Relaxed crystal structures

K2MgHg2S4 (Ibam), relaxed in r2SCAN+rVV10:
{"group": "Ibam", "cell": {"a": 6.169, "b": 10.717, "c": 13.82}, "sites": [["K", "8j", 0.7291, 0.126, 0], ["Mg", "4a", 0, 0, 0.25], ["Hg", "8g", 0, 0.3434, 0.25], ["S", "16k", 0.2165, 0.1254, 0.1365]]}

Cs2MgHg2S4 (Ibam), relaxed in r2SCAN+rVV10:
{"group": "Ibam", "cell": {"a": 6.185, "b": 11.388, "c": 14.526}, "sites": [["Cs", "8j", 0.7312, 0.1258, 0], ["Mg", "4a", 0, 0, 0.25], ["Hg", "8g", 0, 0.3443, 0.25], ["S", "16k", 0.2116, 0.1262, 0.1456]]}

Mg3Hg4Si3S13 (P-43n), relaxed in r2SCAN+rVV10:
{"group": "P-43n", "cell": {"a": 10.596}, "sites": [["Mg", "6d", 0.25, 0, 0.5], ["Si", "6c", 0.25, 0.5, 0], ["Hg", "8e", 0.1383, 0.1383, 0.1383], ["S", "2a", 0, 0, 0], ["S", "24i", 0.1195, 0.1423, 0.381]]}

Li2Mg2Hg3Al2S9 (Cm), relaxed in r2SCAN+rVV10:
{"group": "Cm", "cell": {"a": 13.037, "b": 11.925, "c": 5.667, "beta": 115.58}, "sites": [["Li", "4b", 0.333, 0.3466, 0.333], ["Mg", "4b", 0.5022, 0.1689, -0.0062], ["Al", "2a", -0.0082, 0, -0.0169], ["Al", "2a", 0.6701, 0, 0.6612], ["Hg", "2a", 0.3358, 0, 0.2681], ["Hg", "4b", 0.1662, 0.1714, 0.6608], ["S", "2a", 0.1518, 0, 0.3711], ["S", "2a", 0.5151, 0, 0.7519], ["S", "2a", 0.8306, 0, 0.0454], ["S", "4b", 0.3399, 0.1851, 0.0908], ["S", "4b", 0.4924, 0.344, 0.7591], ["S", "4b", 0.6667, 0.1496, 0.415]]}

Li2Mg3Hg3SiS9 (Cm), relaxed in r2SCAN+rVV10:
{"group": "Cm", "cell": {"a": 13.11, "b": 11.934, "c": 5.676, "beta": 115.14}, "sites": [["Li", "4b", 0.333, 0.3451, 0.333], ["Mg", "4b", 0.4958, 0.1723, -0.0077], ["Si", "2a", -0.0066, 0, -0.0092], ["Mg", "2a", 0.668, 0, 0.6602], ["Hg", "2a", 0.3476, 0, 0.2909], ["Hg", "4b", 0.1669, 0.1753, 0.6502], ["S", "2a", 0.1441, 0, 0.3498], ["S", "2a", 0.5025, 0, 0.7604], ["S", "2a", 0.848, 0, 0.0653], ["S", "4b", 0.3329, 0.1832, 0.0842], ["S", "4b", 0.4924, 0.3542, 0.7667], ["S", "4b", 0.6631, 0.1573, 0.3897]]}

LiMg2Hg2AlS6 (P1), relaxed in r2SCAN+rVV10:
{"group": "P1", "cell": {"a": 11.916, "b": 6.916, "c": 6.53, "alpha": 90.09, "beta": 90.11, "gamma": 89.96}, "sites": [["Li", "1a", 0.167, 0.667, 0.5], ["Li", "1a", 0.6682, 0.1743, 0.4992], ["Mg", "1a", 0.8229, 0.67, 0.4973], ["Mg", "1a", 0.3247, 0.1748, 0.4924], ["Mg", "1a", 0.3243, 0.8386, 0.0064], ["Mg", "1a", 0.6669, 0.8469, 0.0094], ["Al", "1a", 0.162, 0.3405, 0.002], ["Al", "1a", 0.8314, 0.3395, 0.0039], ["Hg", "1a", -0.0041, 0.1771, 0.4815], ["Hg", "1a", 0.005, 0.8068, 0.039], ["Hg", "1a", 0.5088, 0.3578, 0.0248], ["Hg", "1a", 0.4927, 0.6843, 0.4773], ["S", "1a", -0.0035, 0.1902, 0.8973], ["S", "1a", -0.0018, 0.8243, 0.4153], ["S", "1a", 0.1663, 0.3537, 0.3457], ["S", "1a", 0.8232, 0.3479, 0.3473], ["S", "1a", 0.1679, 0.6407, 0.8677], ["S", "1a", 0.8264, 0.6459, 0.8771], ["S", "1a", 0.3104, 0.1762, 0.8741], ["S", "1a", 0.6854, 0.1771, 0.871], ["S", "1a", 0.3146, 0.8492, 0.3723], ["S", "1a", 0.6703, 0.8557, 0.3753], ["S", "1a", 0.4989, 0.3249, 0.402], ["S", "1a", 0.4969, 0.6952, 0.8808]]}

Li2Mg2Hg3Al2S9 (P1), relaxed in r2SCAN+rVV10:
{"group": "P1", "cell": {"a": 8.841, "b": 8.793, "c": 5.673, "alpha": 71.38, "beta": 90.11, "gamma": 107.41}, "sites": [["Li", "1a", 0, 0.667, 0.667], ["Li", "1a", 0.6628, 0.8732, 0.5608], ["Mg", "1a", 0.6587, 0.2133, 0.9068], ["Mg", "1a", 0.3195, 0.767, 0.1239], ["Al", "1a", -0.0054, -0.0016, 0.0017], ["Al", "1a", 0.325, 0.4355, 0.7776], ["Hg", "1a", 0.3356, 0.0907, 0.4641], ["Hg", "1a", 0.9736, 0.3278, 0.3555], ["Hg", "1a", 0.677, 0.5894, 0.1937], ["S", "1a", 0.1622, 0.2188, 0.1063], ["S", "1a", 0.4931, 0.3424, 0.6017], ["S", "1a", 0.8296, 0.4467, 0.0083], ["S", "1a", 0.1717, 0.5466, 0.5035], ["S", "1a", 0.4681, 0.6509, 0.8999], ["S", "1a", 0.8562, 0.8043, 0.3539], ["S", "1a", 0.1425, 0.882, 0.8355], ["S", "1a", 0.5029, 0.9819, 0.2557], ["S", "1a", 0.8235, 0.0835, 0.7334]]}

Li2Mg2Hg3Al2S9 (P1), relaxed in r2SCAN+rVV10:
{"group": "P1", "cell": {"a": 6.896, "b": 6.886, "c": 8.81, "alpha": 75.07, "beta": 96.81, "gamma": 100.25}, "sites": [["Li", "1a", 0.667, 0.667, 0.333], ["Li", "1a", 0.8816, 0.5569, 0.7639], ["Mg", "1a", 0.3288, 0.3379, 0.6417], ["Mg", "1a", 0.4356, 0.7792, 0.8768], ["Al", "1a", 0.1047, 0.4501, 0.2106], ["Al", "1a", 0.7852, 0.1152, 0.5383], ["Hg", "1a", -0.0304, -0.0049, -0.0251], ["Hg", "1a", 0.564, 0.238, 0.0733], ["Hg", "1a", 0.1965, 0.886, 0.4266], ["S", "1a", 0.2075, 0.1727, 0.1744], ["S", "1a", 0.796, 0.3636, 0.305], ["S", "1a", 0.3209, 0.5787, 0.3851], ["S", "1a", 0.8632, 0.8203, 0.5264], ["S", "1a", 0.4695, 0.0426, 0.62], ["S", "1a", 0.9874, 0.2591, 0.713], ["S", "1a", 0.5482, 0.4963, 0.8227], ["S", "1a", 0.1007, 0.6701, 0.9712], ["S", "1a", 0.6417, 0.8958, 0.0852]]}

Cs2MgHg2Te4 (Ibam), relaxed in r2SCAN:
{"group": "Ibam", "cell": {"a": 6.928, "b": 12.79, "c": 16.037}, "sites": [["Cs", "8j", 0.7134, 0.124, 0], ["Mg", "4a", 0, 0, 0.25], ["Hg", "8g", 0, 0.3295, 0.25], ["Te", "16k", 0.2151, 0.1281, 0.1417]]}

Li2Mg3Hg3SiS9 (Cm), relaxed in r2SCAN:
{"group": "Cm", "cell": {"a": 13.188, "b": 11.973, "c": 5.71, "beta": 115.2}, "sites": [["Li", "4b", 0.333, 0.3444, 0.333], ["Mg", "4b", 0.4966, 0.1723, -0.0054], ["Si", "2a", -0.0063, 0, -0.0081], ["Mg", "2a", 0.669, 0, 0.6609], ["Hg", "2a", 0.3497, 0, 0.296], ["Hg", "4b", 0.1672, 0.175, 0.6519], ["S", "2a", 0.1436, 0, 0.3498], ["S", "2a", 0.5043, 0, 0.7628], ["S", "2a", 0.8487, 0, 0.0649], ["S", "4b", 0.3335, 0.182, 0.0838], ["S", "4b", 0.4929, 0.3544, 0.7693], ["S", "4b", 0.6632, 0.1577, 0.3918]]}
